Relaxed structures from a DFT study of these cases:
- a 2-atom W cluster on bare TiC(100)
- a single W adatom on bare TiC(100)
- a 3-atom W cluster on bare TiC(100)
- a 4-atom W cluster on bare TiC(100)
- a 5-atom W cluster on bare TiC(100)
- a 6-atom W cluster on bare TiC(100)

They can include metastable forms and reference structures, such as a clean host or a free molecule. Learned potentials proposed many of the starting structures, and made any amorphous part.

A slab (C52Ti52W3), relaxed in RPBE with the first 52 atoms held:
107
Lattice="11.0156 0 0 0 11.0156 0 0 0 25" pbc="T T F"
C 0 0 2
Ti 2.118 0.424 2
C 4.237 0.847 2
Ti 6.355 1.271 2
C 8.474 1.695 2
Ti 10.592 2.118 2
C 1.695 2.542 2
Ti 3.813 2.966 2
C 5.932 3.389 2
Ti 8.05 3.813 2
C 10.168 4.237 2
Ti 1.271 4.66 2
C 3.389 5.084 2
Ti 5.508 5.508 2
C 7.626 5.932 2
Ti 9.745 6.355 2
C 0.847 6.779 2
Ti 2.966 7.202 2
C 5.084 7.626 2
Ti 7.202 8.05 2
C 9.321 8.474 2
Ti 0.424 8.897 2
C 2.542 9.321 2
Ti 4.66 9.745 2
C 6.779 10.168 2
Ti 8.897 10.592 2
Ti 0 0 4.16
C 2.118 0.424 4.16
Ti 4.237 0.847 4.16
C 6.355 1.271 4.16
Ti 8.474 1.695 4.16
C 10.592 2.118 4.16
Ti 1.695 2.542 4.16
C 3.813 2.966 4.16
Ti 5.932 3.389 4.16
C 8.05 3.813 4.16
Ti 10.168 4.237 4.16
C 1.271 4.66 4.16
Ti 3.389 5.084 4.16
C 5.508 5.508 4.16
Ti 7.626 5.932 4.16
C 9.745 6.355 4.16
Ti 0.847 6.779 4.16
C 2.966 7.202 4.16
Ti 5.084 7.626 4.16
C 7.202 8.05 4.16
Ti 9.321 8.474 4.16
C 0.424 8.897 4.16
Ti 2.542 9.321 4.16
C 4.66 9.745 4.16
Ti 6.779 10.168 4.16
C 8.897 10.592 4.16
Ti 2.113 0.421 6.321
Ti 6.363 1.273 6.314
C 8.475 1.696 6.347
Ti 10.591 2.112 6.321
Ti 3.813 2.948 6.318
Ti 8.039 3.822 6.328
Ti 1.252 4.652 6.317
C 3.389 5.088 6.267
Ti 5.502 5.514 6.281
Ti 9.741 6.36 6.32
Ti 2.969 7.197 6.279
Ti 7.216 8.055 6.313
C 9.321 8.474 6.348
Ti 0.433 8.894 6.331
Ti 4.661 9.75 6.311
C 6.787 10.18 6.341
Ti 8.901 10.594 6.311
C 4.238 0.845 6.36
C 1.687 2.525 6.36
C 5.933 3.401 6.385
C 10.162 4.239 6.367
C 7.614 5.938 6.377
C 0.849 6.78 6.386
C 5.08 7.621 6.364
C 2.548 9.305 6.376
C 0.004 11.013 6.353
Ti 3.327 4.997 8.303
Ti 4.255 0.792 8.441
Ti 8.487 1.684 8.442
Ti 10.103 4.221 8.447
Ti 5.167 7.744 8.442
Ti 9.316 8.498 8.444
Ti 6.81 10.198 8.432
Ti 11.001 10.996 8.447
Ti 1.64 2.457 8.511
Ti 6.006 3.359 8.495
Ti 7.646 5.968 8.495
Ti 0.779 6.836 8.497
Ti 2.548 9.342 8.494
C 2.119 0.378 8.6
C 6.366 1.288 8.592
C 10.572 2.098 8.585
C 3.828 2.949 8.635
C 8.05 3.818 8.574
C 1.244 4.667 8.643
C 9.73 6.369 8.609
C 7.215 8.078 8.56
C 0.421 8.89 8.575
C 4.683 9.768 8.558
C 8.902 10.593 8.574
C 5.477 5.603 9.018
C 3.066 7.205 9.03
W 3.981 5.963 10.376
W 3.583 3.286 10.583
W 1.663 4.56 10.588

A slab (C52Ti52W3), relaxed in PBEsol with the first 52 atoms held:
107
Lattice="11.0156 0 0 0 11.0156 0 0 0 25" pbc="T T F"
C 0 0 2
Ti 2.118 0.424 2
C 4.237 0.847 2
Ti 6.355 1.271 2
C 8.474 1.695 2
Ti 10.592 2.118 2
C 1.695 2.542 2
Ti 3.813 2.966 2
C 5.932 3.389 2
Ti 8.05 3.813 2
C 10.168 4.237 2
Ti 1.271 4.66 2
C 3.389 5.084 2
Ti 5.508 5.508 2
C 7.626 5.932 2
Ti 9.745 6.355 2
C 0.847 6.779 2
Ti 2.966 7.202 2
C 5.084 7.626 2
Ti 7.202 8.05 2
C 9.321 8.474 2
Ti 0.424 8.897 2
C 2.542 9.321 2
Ti 4.66 9.745 2
C 6.779 10.168 2
Ti 8.897 10.592 2
Ti 0 0 4.16
C 2.118 0.424 4.16
Ti 4.237 0.847 4.16
C 6.355 1.271 4.16
Ti 8.474 1.695 4.16
C 10.592 2.118 4.16
Ti 1.695 2.542 4.16
C 3.813 2.966 4.16
Ti 5.932 3.389 4.16
C 8.05 3.813 4.16
Ti 10.168 4.237 4.16
C 1.271 4.66 4.16
Ti 3.389 5.084 4.16
C 5.508 5.508 4.16
Ti 7.626 5.932 4.16
C 9.745 6.355 4.16
Ti 0.847 6.779 4.16
C 2.966 7.202 4.16
Ti 5.084 7.626 4.16
C 7.202 8.05 4.16
Ti 9.321 8.474 4.16
C 0.424 8.897 4.16
Ti 2.542 9.321 4.16
C 4.66 9.745 4.16
Ti 6.779 10.168 4.16
C 8.897 10.592 4.16
C 3.388 5.086 6.197
Ti 2.112 0.421 6.274
C 4.238 0.844 6.306
Ti 6.365 1.271 6.269
C 8.475 1.695 6.294
Ti 10.59 2.111 6.274
C 1.685 2.523 6.305
Ti 3.814 2.942 6.266
C 5.935 3.397 6.327
Ti 8.039 3.821 6.279
C 10.16 4.237 6.312
Ti 1.246 4.651 6.267
Ti 5.501 5.513 6.261
C 7.617 5.938 6.321
Ti 9.74 6.361 6.273
C 0.847 6.782 6.327
Ti 2.969 7.197 6.26
C 5.083 7.626 6.305
Ti 7.219 8.058 6.265
C 9.322 8.475 6.295
Ti 0.433 8.896 6.282
C 2.548 9.308 6.32
Ti 4.662 9.752 6.263
C 6.787 10.18 6.289
Ti 8.902 10.595 6.266
C 0.004 11.013 6.3
Ti 3.321 4.988 8.186
Ti 8.485 1.685 8.35
Ti 5.17 7.747 8.338
Ti 6.81 10.197 8.341
Ti 4.254 0.793 8.35
Ti 1.641 2.461 8.411
Ti 6.001 3.359 8.393
Ti 10.102 4.221 8.354
Ti 7.646 5.968 8.392
Ti 0.782 6.832 8.393
Ti 9.32 8.496 8.351
Ti 2.55 9.344 8.391
Ti 11.002 10.997 8.353
C 2.119 0.381 8.488
C 6.366 1.286 8.482
C 10.573 2.098 8.478
C 3.827 2.945 8.508
C 8.048 3.818 8.468
C 1.24 4.664 8.514
C 9.729 6.367 8.493
C 7.219 8.078 8.456
C 0.422 8.89 8.47
C 4.683 9.771 8.454
C 8.903 10.593 8.464
C 5.459 5.595 8.816
C 3.066 7.186 8.824
W 3.978 5.964 10.195
W 3.594 3.318 10.424
W 1.685 4.583 10.427

A slab (C52Ti52W4, net moment 2.3 μB), relaxed in r2SCAN+rVV10 with the first 52 atoms held:
108
Lattice="11.0156 0 0 0 11.0156 0 0 0 25" pbc="T T F"
C 0 0 2
Ti 2.118 0.424 2
C 4.237 0.847 2
Ti 6.355 1.271 2
C 8.474 1.695 2
Ti 10.592 2.118 2
C 1.695 2.542 2
Ti 3.813 2.966 2
C 5.932 3.389 2
Ti 8.05 3.813 2
C 10.168 4.237 2
Ti 1.271 4.66 2
C 3.389 5.084 2
Ti 5.508 5.508 2
C 7.626 5.932 2
Ti 9.745 6.355 2
C 0.847 6.779 2
Ti 2.966 7.202 2
C 5.084 7.626 2
Ti 7.202 8.05 2
C 9.321 8.474 2
Ti 0.424 8.897 2
C 2.542 9.321 2
Ti 4.66 9.745 2
C 6.779 10.168 2
Ti 8.897 10.592 2
Ti 0 0 4.16
C 2.118 0.424 4.16
Ti 4.237 0.847 4.16
C 6.355 1.271 4.16
Ti 8.474 1.695 4.16
C 10.592 2.118 4.16
Ti 1.695 2.542 4.16
C 3.813 2.966 4.16
Ti 5.932 3.389 4.16
C 8.05 3.813 4.16
Ti 10.168 4.237 4.16
C 1.271 4.66 4.16
Ti 3.389 5.084 4.16
C 5.508 5.508 4.16
Ti 7.626 5.932 4.16
C 9.745 6.355 4.16
Ti 0.847 6.779 4.16
C 2.966 7.202 4.16
Ti 5.084 7.626 4.16
C 7.202 8.05 4.16
Ti 9.321 8.474 4.16
C 0.424 8.897 4.16
Ti 2.542 9.321 4.16
C 4.66 9.745 4.16
Ti 6.779 10.168 4.16
C 8.897 10.592 4.16
Ti 2.121 0.421 6.29
C 4.239 0.849 6.318
Ti 6.355 1.271 6.285
C 8.472 1.693 6.318
Ti 10.589 2.121 6.29
C 1.695 2.545 6.34
Ti 3.816 2.963 6.291
C 5.934 3.387 6.318
Ti 8.046 3.803 6.285
C 10.17 4.223 6.336
Ti 1.271 4.658 6.307
C 3.395 5.075 6.335
Ti 5.504 5.498 6.278
C 7.623 5.928 6.323
Ti 9.746 6.354 6.308
C 0.847 6.779 6.285
Ti 2.964 7.203 6.307
C 5.087 7.63 6.323
Ti 7.206 8.059 6.278
C 9.315 8.483 6.335
Ti 0.423 8.9 6.307
C 2.541 9.335 6.336
Ti 4.665 9.754 6.285
C 6.776 10.17 6.318
Ti 8.895 10.595 6.291
C -0.001 11.013 6.34
Ti 0.847 6.779 8.326
Ti 10.999 0.046 8.404
Ti 4.256 0.86 8.392
Ti 8.454 1.682 8.392
Ti 1.711 2.496 8.404
Ti 5.942 3.37 8.391
Ti 10.126 4.16 8.422
Ti 3.453 5.028 8.421
Ti 7.568 5.912 8.366
Ti 5.143 7.646 8.366
Ti 9.257 8.529 8.421
Ti 2.584 9.397 8.422
Ti 6.768 10.188 8.391
C 2.126 0.44 8.504
C 6.355 1.271 8.503
C 10.585 2.102 8.504
C 3.828 2.958 8.503
C 8.043 3.796 8.512
C 5.518 5.498 8.511
C 9.7 6.346 8.509
C 3.01 7.212 8.509
C 7.193 8.059 8.511
C 4.667 9.762 8.512
C 8.883 10.6 8.503
C 1.276 4.634 8.647
C 0.419 8.924 8.647
W 9.946 6.389 10.457
W 2.765 7.168 10.457
W 1.134 5.355 10.555
W 0.56 8.202 10.555

A slab (C52Ti52W4, net moment 0.9 μB), relaxed in r2SCAN+rVV10 with the first 52 atoms held:
108
Lattice="11.0156 0 0 0 11.0156 0 0 0 25" pbc="T T F"
C 0 0 2
Ti 2.118 0.424 2
C 4.237 0.847 2
Ti 6.355 1.271 2
C 8.474 1.695 2
Ti 10.592 2.118 2
C 1.695 2.542 2
Ti 3.813 2.966 2
C 5.932 3.389 2
Ti 8.05 3.813 2
C 10.168 4.237 2
Ti 1.271 4.66 2
C 3.389 5.084 2
Ti 5.508 5.508 2
C 7.626 5.932 2
Ti 9.745 6.355 2
C 0.847 6.779 2
Ti 2.966 7.202 2
C 5.084 7.626 2
Ti 7.202 8.05 2
C 9.321 8.474 2
Ti 0.424 8.897 2
C 2.542 9.321 2
Ti 4.66 9.745 2
C 6.779 10.168 2
Ti 8.897 10.592 2
Ti 0 0 4.16
C 2.118 0.424 4.16
Ti 4.237 0.847 4.16
C 6.355 1.271 4.16
Ti 8.474 1.695 4.16
C 10.592 2.118 4.16
Ti 1.695 2.542 4.16
C 3.813 2.966 4.16
Ti 5.932 3.389 4.16
C 8.05 3.813 4.16
Ti 10.168 4.237 4.16
C 1.271 4.66 4.16
Ti 3.389 5.084 4.16
C 5.508 5.508 4.16
Ti 7.626 5.932 4.16
C 9.745 6.355 4.16
Ti 0.847 6.779 4.16
C 2.966 7.202 4.16
Ti 5.084 7.626 4.16
C 7.202 8.05 4.16
Ti 9.321 8.474 4.16
C 0.424 8.897 4.16
Ti 2.542 9.321 4.16
C 4.66 9.745 4.16
Ti 6.779 10.168 4.16
C 8.897 10.592 4.16
C -0.001 0.006 6.328
Ti 2.123 0.43 6.284
C 4.233 0.849 6.316
Ti 6.353 1.27 6.297
C 8.475 1.69 6.339
Ti 10.592 2.118 6.294
C 1.694 2.545 6.315
Ti 3.81 2.965 6.286
C 5.929 3.384 6.319
Ti 8.049 3.814 6.299
C 10.167 4.243 6.339
Ti 1.271 4.658 6.292
C 3.389 5.081 6.314
Ti 5.505 5.498 6.291
Ti 9.741 6.356 6.298
C 0.848 6.777 6.325
Ti 2.962 7.199 6.277
C 5.08 7.624 6.323
Ti 7.207 8.05 6.305
C 9.321 8.473 6.3
Ti 0.434 8.901 6.283
C 2.545 9.324 6.31
Ti 4.654 9.75 6.29
C 6.782 10.168 6.35
Ti 8.893 10.591 6.298
C 7.629 5.929 6.352
Ti 0.061 0.03 8.392
Ti 4.212 0.861 8.392
Ti 8.47 1.727 8.414
Ti 1.704 2.549 8.39
Ti 5.907 3.369 8.392
Ti 10.191 4.207 8.412
Ti 3.387 5.068 8.388
Ti 0.908 6.775 8.39
Ti 5.002 7.609 8.368
Ti 9.415 8.493 8.375
Ti 2.542 9.331 8.385
C 2.118 0.436 8.492
C 6.334 1.28 8.502
C 10.598 2.14 8.505
C 3.803 2.963 8.497
C 8.039 3.784 8.508
C 1.28 4.656 8.501
C 5.483 5.481 8.505
Ti 7.567 5.837 8.46
C 2.961 7.196 8.491
C 7.113 8.029 8.541
C 0.474 8.913 8.484
C 4.634 9.76 8.507
Ti 6.691 10.231 8.455
C 9.788 6.361 8.649
C 8.94 10.604 8.651
W 7.291 8.069 10.479
W 9.441 7.002 10.585
W 8.865 9.882 10.586
W 9.044 8.419 12.515

A slab (C52Ti52W4, net moment 1.6 μB), relaxed in r2SCAN+rVV10 with the first 52 atoms held:
108
Lattice="11.0156 0 0 0 11.0156 0 0 0 25" pbc="T T F"
C 0 0 2
Ti 2.118 0.424 2
C 4.237 0.847 2
Ti 6.355 1.271 2
C 8.474 1.695 2
Ti 10.592 2.118 2
C 1.695 2.542 2
Ti 3.813 2.966 2
C 5.932 3.389 2
Ti 8.05 3.813 2
C 10.168 4.237 2
Ti 1.271 4.66 2
C 3.389 5.084 2
Ti 5.508 5.508 2
C 7.626 5.932 2
Ti 9.745 6.355 2
C 0.847 6.779 2
Ti 2.966 7.202 2
C 5.084 7.626 2
Ti 7.202 8.05 2
C 9.321 8.474 2
Ti 0.424 8.897 2
C 2.542 9.321 2
Ti 4.66 9.745 2
C 6.779 10.168 2
Ti 8.897 10.592 2
Ti 0 0 4.16
C 2.118 0.424 4.16
Ti 4.237 0.847 4.16
C 6.355 1.271 4.16
Ti 8.474 1.695 4.16
C 10.592 2.118 4.16
Ti 1.695 2.542 4.16
C 3.813 2.966 4.16
Ti 5.932 3.389 4.16
C 8.05 3.813 4.16
Ti 10.168 4.237 4.16
C 1.271 4.66 4.16
Ti 3.389 5.084 4.16
C 5.508 5.508 4.16
Ti 7.626 5.932 4.16
C 9.745 6.355 4.16
Ti 0.847 6.779 4.16
C 2.966 7.202 4.16
Ti 5.084 7.626 4.16
C 7.202 8.05 4.16
Ti 9.321 8.474 4.16
C 0.424 8.897 4.16
Ti 2.542 9.321 4.16
C 4.66 9.745 4.16
Ti 6.779 10.168 4.16
C 8.897 10.592 4.16
C 0.001 0.008 6.331
Ti 2.123 0.429 6.292
C 4.238 0.846 6.316
Ti 6.359 1.265 6.283
C 8.476 1.692 6.316
Ti 10.6 2.127 6.298
C 1.7 2.553 6.345
Ti 3.822 2.945 6.281
C 5.946 3.379 6.307
Ti 8.051 3.803 6.285
Ti 1.278 4.667 6.294
C 3.388 5.085 6.322
Ti 5.52 5.506 6.278
C 7.624 5.931 6.324
Ti 9.725 6.356 6.282
C 0.845 6.783 6.272
Ti 2.96 7.197 6.29
C 5.07 7.621 6.345
Ti 7.194 8.054 6.291
C 9.307 8.481 6.339
Ti 0.415 8.919 6.284
Ti 4.66 9.736 6.301
C 6.772 10.166 6.32
Ti 8.89 10.599 6.29
C 10.178 4.239 6.352
C 2.54 9.318 6.354
Ti 0.719 6.865 8.302
Ti 11.006 0.062 8.392
Ti 4.257 0.848 8.39
Ti 8.467 1.684 8.39
Ti 1.727 2.525 8.433
Ti 5.967 3.353 8.377
Ti 10.139 4.175 8.422
Ti 3.534 4.983 8.359
Ti 7.581 5.909 8.387
Ti 5.103 7.619 8.433
Ti 9.211 8.548 8.43
Ti 2.589 9.382 8.424
Ti 6.753 10.184 8.393
C 2.132 0.443 8.52
C 6.359 1.264 8.498
C 10.595 2.119 8.501
C 3.851 2.942 8.482
C 8.063 3.798 8.505
C 5.543 5.482 8.481
C 7.163 8.053 8.518
C 4.655 9.747 8.501
C 8.877 10.61 8.504
C 9.69 6.339 8.582
C 0.413 8.958 8.586
C 1.342 4.689 8.8
C 2.961 7.134 8.816
W 1.921 6.059 10.272
W 10.148 6.526 10.569
W 0.426 8.457 10.569
W 0.801 6.802 12.384

A slab (C52Ti52W4, net moment 1.8 μB), relaxed in RPBE with the first 52 atoms held:
108
Lattice="11.0156 0 0 0 11.0156 0 0 0 25" pbc="T T F"
C 0 0 2
Ti 2.118 0.424 2
C 4.237 0.847 2
Ti 6.355 1.271 2
C 8.474 1.695 2
Ti 10.592 2.118 2
C 1.695 2.542 2
Ti 3.813 2.966 2
C 5.932 3.389 2
Ti 8.05 3.813 2
C 10.168 4.237 2
Ti 1.271 4.66 2
C 3.389 5.084 2
Ti 5.508 5.508 2
C 7.626 5.932 2
Ti 9.745 6.355 2
C 0.847 6.779 2
Ti 2.966 7.202 2
C 5.084 7.626 2
Ti 7.202 8.05 2
C 9.321 8.474 2
Ti 0.424 8.897 2
C 2.542 9.321 2
Ti 4.66 9.745 2
C 6.779 10.168 2
Ti 8.897 10.592 2
Ti 0 0 4.16
C 2.118 0.424 4.16
Ti 4.237 0.847 4.16
C 6.355 1.271 4.16
Ti 8.474 1.695 4.16
C 10.592 2.118 4.16
Ti 1.695 2.542 4.16
C 3.813 2.966 4.16
Ti 5.932 3.389 4.16
C 8.05 3.813 4.16
Ti 10.168 4.237 4.16
C 1.271 4.66 4.16
Ti 3.389 5.084 4.16
C 5.508 5.508 4.16
Ti 7.626 5.932 4.16
C 9.745 6.355 4.16
Ti 0.847 6.779 4.16
C 2.966 7.202 4.16
Ti 5.084 7.626 4.16
C 7.202 8.05 4.16
Ti 9.321 8.474 4.16
C 0.424 8.897 4.16
Ti 2.542 9.321 4.16
C 4.66 9.745 4.16
Ti 6.779 10.168 4.16
C 8.897 10.592 4.16
Ti 2.12 0.421 6.317
C 4.239 0.849 6.345
Ti 6.355 1.271 6.312
C 8.472 1.693 6.345
Ti 10.59 2.121 6.317
Ti 3.815 2.963 6.318
C 5.934 3.387 6.344
Ti 8.046 3.805 6.311
Ti 1.271 4.658 6.333
Ti 5.505 5.499 6.304
C 7.624 5.928 6.349
Ti 9.746 6.354 6.338
C 0.847 6.779 6.32
Ti 2.964 7.203 6.338
C 5.087 7.63 6.349
Ti 7.205 8.058 6.304
Ti 0.424 8.899 6.333
Ti 4.664 9.753 6.311
C 6.776 10.17 6.344
Ti 8.896 10.595 6.318
C 1.695 2.545 6.367
C 10.17 4.224 6.365
C 3.393 5.075 6.365
C 9.317 8.482 6.365
C 2.54 9.333 6.365
C 0 11.013 6.367
Ti 4.256 0.86 8.442
Ti 8.454 1.683 8.442
Ti 5.941 3.37 8.441
Ti 7.568 5.912 8.418
Ti 0.847 6.779 8.394
Ti 5.143 7.646 8.418
Ti 6.77 10.188 8.441
Ti 11 0.045 8.458
Ti 1.711 2.497 8.458
Ti 10.125 4.16 8.478
Ti 3.453 5.028 8.476
Ti 9.257 8.53 8.476
Ti 2.586 9.398 8.478
C 2.126 0.441 8.573
C 6.355 1.271 8.572
C 10.584 2.1 8.573
C 3.828 2.956 8.571
C 8.041 3.795 8.585
C 5.517 5.498 8.583
C 9.702 6.347 8.58
C 3.008 7.211 8.58
C 7.193 8.06 8.583
C 4.669 9.762 8.585
C 8.882 10.601 8.571
C 1.276 4.633 8.741
C 0.419 8.924 8.741
W 9.929 6.384 10.546
W 2.781 7.174 10.546
W 1.138 5.34 10.663
W 0.557 8.218 10.663

A slab (C52Ti52W4, net moment 1.6 μB), relaxed in PBEsol with the first 52 atoms held:
108
Lattice="11.0156 0 0 0 11.0156 0 0 0 25" pbc="T T F"
C 0 0 2
Ti 2.118 0.424 2
C 4.237 0.847 2
Ti 6.355 1.271 2
C 8.474 1.695 2
Ti 10.592 2.118 2
C 1.695 2.542 2
Ti 3.813 2.966 2
C 5.932 3.389 2
Ti 8.05 3.813 2
C 10.168 4.237 2
Ti 1.271 4.66 2
C 3.389 5.084 2
Ti 5.508 5.508 2
C 7.626 5.932 2
Ti 9.745 6.355 2
C 0.847 6.779 2
Ti 2.966 7.202 2
C 5.084 7.626 2
Ti 7.202 8.05 2
C 9.321 8.474 2
Ti 0.424 8.897 2
C 2.542 9.321 2
Ti 4.66 9.745 2
C 6.779 10.168 2
Ti 8.897 10.592 2
Ti 0 0 4.16
C 2.118 0.424 4.16
Ti 4.237 0.847 4.16
C 6.355 1.271 4.16
Ti 8.474 1.695 4.16
C 10.592 2.118 4.16
Ti 1.695 2.542 4.16
C 3.813 2.966 4.16
Ti 5.932 3.389 4.16
C 8.05 3.813 4.16
Ti 10.168 4.237 4.16
C 1.271 4.66 4.16
Ti 3.389 5.084 4.16
C 5.508 5.508 4.16
Ti 7.626 5.932 4.16
C 9.745 6.355 4.16
Ti 0.847 6.779 4.16
C 2.966 7.202 4.16
Ti 5.084 7.626 4.16
C 7.202 8.05 4.16
Ti 9.321 8.474 4.16
C 0.424 8.897 4.16
Ti 2.542 9.321 4.16
C 4.66 9.745 4.16
Ti 6.779 10.168 4.16
C 8.897 10.592 4.16
Ti 2.121 0.422 6.27
C 4.239 0.85 6.293
Ti 6.355 1.271 6.266
C 8.471 1.692 6.293
Ti 10.589 2.12 6.27
C 1.696 2.544 6.313
Ti 3.816 2.962 6.271
C 5.934 3.387 6.292
Ti 8.045 3.804 6.265
C 10.169 4.223 6.31
Ti 1.271 4.659 6.291
C 3.395 5.074 6.31
Ti 5.506 5.499 6.26
C 7.623 5.928 6.297
Ti 9.744 6.354 6.283
C 0.847 6.779 6.254
Ti 2.966 7.204 6.283
C 5.088 7.63 6.297
Ti 7.204 8.059 6.26
C 9.315 8.483 6.31
Ti 0.423 8.899 6.291
C 2.542 9.335 6.31
Ti 4.666 9.753 6.265
C 6.776 10.17 6.292
Ti 8.895 10.596 6.271
C -0.001 11.014 6.313
Ti 4.255 0.859 8.349
Ti 8.455 1.683 8.349
Ti 5.94 3.37 8.348
Ti 7.57 5.913 8.33
Ti 0.847 6.779 8.289
Ti 5.14 7.644 8.33
Ti 6.77 10.188 8.348
Ti 11 0.045 8.363
Ti 1.71 2.497 8.363
Ti 10.123 4.16 8.38
Ti 3.455 5.029 8.378
Ti 9.255 8.529 8.378
Ti 2.588 9.397 8.38
C 2.126 0.441 8.466
C 6.355 1.271 8.464
C 10.584 2.101 8.466
C 3.828 2.957 8.466
C 8.042 3.796 8.476
C 5.518 5.498 8.475
C 9.705 6.347 8.457
C 3.006 7.21 8.457
C 7.193 8.059 8.475
C 4.668 9.762 8.476
C 8.882 10.6 8.466
C 1.275 4.635 8.606
C 0.419 8.923 8.606
W 9.948 6.388 10.393
W 2.762 7.17 10.393
W 1.137 5.35 10.499
W 0.558 8.207 10.499

A slab (C52Ti52W4), relaxed in RPBE with the first 52 atoms held:
108
Lattice="11.0156 0 0 0 11.0156 0 0 0 25" pbc="T T F"
C 0 0 2
Ti 2.118 0.424 2
C 4.237 0.847 2
Ti 6.355 1.271 2
C 8.474 1.695 2
Ti 10.592 2.118 2
C 1.695 2.542 2
Ti 3.813 2.966 2
C 5.932 3.389 2
Ti 8.05 3.813 2
C 10.168 4.237 2
Ti 1.271 4.66 2
C 3.389 5.084 2
Ti 5.508 5.508 2
C 7.626 5.932 2
Ti 9.745 6.355 2
C 0.847 6.779 2
Ti 2.966 7.202 2
C 5.084 7.626 2
Ti 7.202 8.05 2
C 9.321 8.474 2
Ti 0.424 8.897 2
C 2.542 9.321 2
Ti 4.66 9.745 2
C 6.779 10.168 2
Ti 8.897 10.592 2
Ti 0 0 4.16
C 2.118 0.424 4.16
Ti 4.237 0.847 4.16
C 6.355 1.271 4.16
Ti 8.474 1.695 4.16
C 10.592 2.118 4.16
Ti 1.695 2.542 4.16
C 3.813 2.966 4.16
Ti 5.932 3.389 4.16
C 8.05 3.813 4.16
Ti 10.168 4.237 4.16
C 1.271 4.66 4.16
Ti 3.389 5.084 4.16
C 5.508 5.508 4.16
Ti 7.626 5.932 4.16
C 9.745 6.355 4.16
Ti 0.847 6.779 4.16
C 2.966 7.202 4.16
Ti 5.084 7.626 4.16
C 7.202 8.05 4.16
Ti 9.321 8.474 4.16
C 0.424 8.897 4.16
Ti 2.542 9.321 4.16
C 4.66 9.745 4.16
Ti 6.779 10.168 4.16
C 8.897 10.592 4.16
Ti 2.122 0.429 6.31
C 4.234 0.848 6.342
Ti 6.356 1.269 6.327
Ti 10.59 2.119 6.322
C 1.694 2.545 6.341
Ti 3.811 2.965 6.313
C 5.931 3.385 6.346
Ti 8.05 3.815 6.329
Ti 1.269 4.659 6.319
C 3.39 5.081 6.34
Ti 5.505 5.5 6.316
Ti 9.74 6.357 6.321
Ti 2.962 7.199 6.304
C 5.079 7.624 6.346
Ti 7.205 8.05 6.338
C 9.322 8.474 6.329
Ti 0.431 8.901 6.312
C 2.546 9.324 6.336
Ti 4.655 9.749 6.315
Ti 8.894 10.59 6.321
C 11.014 0.006 6.355
C 8.475 1.69 6.368
C 10.166 4.243 6.367
C 7.63 5.93 6.381
C 0.846 6.777 6.352
C 6.784 10.168 6.378
Ti 0.057 0.03 8.446
Ti 4.217 0.86 8.444
Ti 1.704 2.549 8.44
Ti 5.911 3.373 8.443
Ti 3.387 5.07 8.439
Ti 0.904 6.774 8.442
Ti 5.011 7.61 8.416
Ti 9.403 8.491 8.433
Ti 2.545 9.33 8.434
Ti 8.469 1.722 8.472
Ti 10.187 4.211 8.47
Ti 7.573 5.856 8.516
Ti 6.705 10.216 8.51
C 2.12 0.435 8.564
C 6.337 1.281 8.571
C 10.601 2.14 8.574
C 3.805 2.963 8.565
C 8.041 3.785 8.577
C 1.281 4.654 8.569
C 5.483 5.482 8.574
C 2.958 7.196 8.557
C 7.112 8.029 8.604
C 0.475 8.912 8.551
C 4.634 9.759 8.574
C 9.782 6.364 8.751
C 8.937 10.598 8.754
W 7.275 8.065 10.61
W 9.476 7.042 10.712
W 8.913 9.856 10.714
W 8.816 8.373 12.682
